Relaxed point defects in Cu3PS2Se2 (Pmn21)

Each is one defect in a periodic cell, named by the atoms that it adds and removes. Nearby atoms may have rearranged, and its site needn't be the most stable one. Unless it was free, the lattice is the bulk crystal's, which may come from another functional.

One interstitial H atom (Cu24HP8S16Se16, charge +1), loosely relaxed in r2SCAN:
65
Lattice="7.5115 6.4523 -6.1747 7.5115 -6.4523 -6.1747 -7.5115 6.4523 -6.1747" pbc="T T T"
S 7.549 5.305 -16.382
Cu 5.63 4.476 -15.502
Cu 9.441 4.465 -15.462
P 3.777 7.542 -15.396
S 3.786 1.143 -13.293
S 11.298 1.187 -13.303
S 3.768 7.615 -13.3
S 7.546 0.852 -13.072
Se 1.886 4.29 -13.086
Se 5.715 4.296 -13.109
Se 9.381 4.312 -13.08
Se 1.849 10.753 -13.096
Cu 1.9 1.977 -12.363
Cu 5.695 1.98 -12.392
Cu 9.396 1.975 -12.359
Cu 1.881 8.43 -12.359
P 0.063 5.326 -12.304
P 7.539 5.364 -12.327
Cu 3.808 5.592 -12.276
P 0.115 11.895 -12.277
S 7.53 -1.172 -10.215
S 0.028 5.27 -10.212
S 7.536 5.292 -10.233
S 3.782 -0.865 -9.992
S 11.276 -0.85 -9.987
Se -1.907 2.145 -10
Se 1.942 2.134 -9.991
Se 5.617 2.118 -9.994
Se 9.451 2.139 -9.984
S 3.759 5.606 -10.009
Se -1.897 8.566 -9.98
Se 1.941 8.592 -9.986
Cu 5.603 4.433 -9.397
Cu 5.635 -1.979 -9.277
Cu 9.427 -1.983 -9.293
Cu -1.876 4.47 -9.278
Cu 1.926 4.464 -9.296
Cu 9.436 4.47 -9.31
Cu 7.536 0.843 -9.172
Cu 0.001 0.872 -9.16
P 3.768 1.069 -9.24
Cu 0.046 7.285 -9.157
P -3.75 7.522 -9.209
P 3.778 7.539 -9.23
S 3.685 1.202 -7.141
Se 5.646 4.562 -7.012
S 7.549 -5.565 -6.907
Se 5.709 -2.129 -6.901
S -0.018 0.847 -6.903
S 7.573 0.814 -6.907
Se -1.817 4.305 -6.903
Se 1.824 4.297 -6.916
H 5.878 3.145 -6.452
Cu 5.689 -4.445 -6.214
Cu -1.859 1.982 -6.187
Cu 1.785 1.988 -6.182
Cu 3.786 -0.814 -6.084
P 0.009 5.372 -6.132
Cu -3.73 5.573 -6.079
Cu 3.634 5.651 -6.063
Cu 5.582 1.357 -6.038
S 3.783 -0.858 -3.813
Se -1.902 2.144 -3.81
Se 1.942 2.14 -3.811
Cu 0.02 0.857 -3.003

One interstitial H atom (Cu24HP8S16Se16, charge -1), loosely relaxed in r2SCAN:
65
Lattice="7.5115 6.4523 -6.1747 7.5115 -6.4523 -6.1747 -7.5115 6.4523 -6.1747" pbc="T T T"
S 7.511 5.289 -16.408
Cu 5.605 4.455 -15.503
Cu 9.418 4.47 -15.479
P 3.739 7.514 -15.397
S 3.767 1.157 -13.315
S 11.28 1.173 -13.317
S 3.721 7.581 -13.295
S 7.521 0.848 -13.067
Se 1.923 4.215 -13.143
Se 5.735 4.29 -13.118
Se 9.402 4.328 -13.086
Se 1.854 10.845 -13.11
Cu 1.819 8.547 -12.48
Cu 1.837 1.928 -12.394
Cu 5.665 1.977 -12.399
Cu 9.382 1.988 -12.394
P 7.547 5.356 -12.335
Cu 3.808 5.513 -12.303
P -0.01 11.841 -12.332
P 0.416 5.609 -12.108
H 1.548 6.28 -11.554
S 7.505 -1.176 -10.212
S 7.504 5.288 -10.236
S -0.097 5.203 -10.07
S 3.779 -0.856 -9.976
S 11.259 -0.866 -10.004
Se -1.957 2.116 -10.007
Se 1.907 2.143 -10.005
Se 9.423 2.126 -10.006
Se 5.55 2.159 -10.021
S 3.732 5.599 -10.013
Se -1.924 8.567 -9.996
Se 1.904 8.598 -10.035
Cu 9.413 -2.013 -9.329
Cu -2.002 4.401 -9.259
Cu 1.873 4.502 -9.259
Cu 5.589 4.493 -9.311
Cu 9.4 4.467 -9.318
Cu 5.636 -1.943 -9.168
Cu -0.017 0.858 -9.183
Cu 7.45 0.852 -9.214
P 3.733 1.083 -9.225
Cu 0.036 7.262 -9.162
P -3.762 7.514 -9.235
P 3.742 7.54 -9.242
S 3.727 1.153 -7.136
S 7.472 0.972 -6.976
S 7.469 -5.583 -6.903
S -0.027 0.844 -6.915
Se -1.848 4.291 -6.88
Se 1.842 4.3 -6.88
Se 5.67 4.319 -6.924
Se 5.851 -2.051 -6.834
Cu 5.657 -4.341 -6.245
Cu -1.889 1.945 -6.183
Cu 1.823 1.954 -6.226
Cu 5.613 1.987 -6.197
Cu 3.898 -0.893 -6.111
P 0 5.362 -6.129
Cu -3.736 5.616 -6.056
Cu 3.759 5.617 -6.088
S 3.738 -0.86 -3.84
Se 1.914 2.112 -3.844
Se -1.94 2.157 -3.807
Cu -0.015 0.852 -2.998

One interstitial H atom (Cu24HP8S16Se16, atomic moments summing to 0.7 μB), loosely relaxed in r2SCAN:
65
Lattice="7.5115 6.4523 -6.1747 7.5115 -6.4523 -6.1747 -7.5115 6.4523 -6.1747" pbc="T T T"
S 7.601 5.33 -16.35
Cu 5.687 4.502 -15.497
Cu 9.453 4.467 -15.404
P 3.778 7.538 -15.383
S 3.796 1.195 -13.308
S 11.303 1.23 -13.309
S 3.782 7.592 -13.295
S 7.543 0.84 -13.092
Se 1.877 4.278 -13.088
Se 5.729 4.288 -13.101
Se 2.027 10.779 -13.078
Se 9.38 4.299 -13.038
Cu 1.891 1.942 -12.36
Cu 9.389 1.938 -12.354
Cu 5.711 1.954 -12.386
Cu 1.899 8.472 -12.378
P 0.064 5.333 -12.311
P 7.542 5.371 -12.305
Cu 3.804 5.562 -12.304
P 0.118 11.758 -12.291
S 7.525 -1.176 -10.223
S 0.025 5.273 -10.216
S 7.518 5.282 -10.209
S 3.784 -0.866 -9.982
S 11.287 -0.851 -9.965
Se -1.906 2.142 -9.988
Se 1.956 2.144 -9.989
Se 5.624 2.1 -10.002
Se 9.457 2.143 -9.982
S 3.74 5.629 -10.046
Se -1.894 8.587 -9.999
Se 1.942 8.615 -9.992
Cu 5.563 4.416 -9.424
Cu 5.638 -1.985 -9.269
Cu 9.425 -1.992 -9.299
Cu -1.883 4.473 -9.28
Cu 1.93 4.478 -9.298
Cu 9.434 4.488 -9.284
Cu 7.548 0.838 -9.175
P 3.775 1.063 -9.234
Cu 0.047 7.297 -9.183
P -3.74 7.533 -9.225
P 3.77 7.546 -9.24
Cu 0.019 0.885 -9.147
S 3.692 1.148 -7.14
Se 5.337 4.559 -7.091
S 7.574 -5.639 -6.879
Se 5.729 -2.165 -6.895
S 7.591 0.828 -6.908
S -0.003 0.858 -6.889
Se -1.842 4.316 -6.901
Se 1.83 4.322 -6.918
H 5.682 3.197 -6.49
Cu 5.729 -4.514 -6.193
Cu -1.853 1.993 -6.187
Cu 1.817 2.016 -6.211
Cu 3.816 -0.858 -6.095
Cu 5.598 1.385 -6.062
P -0.004 5.353 -6.15
Cu -3.666 5.658 -6.06
Cu 3.554 5.731 -6.016
S 3.783 -0.85 -3.825
Se -1.9 2.139 -3.808
Se 1.941 2.131 -3.827
Cu 0.021 0.84 -2.969
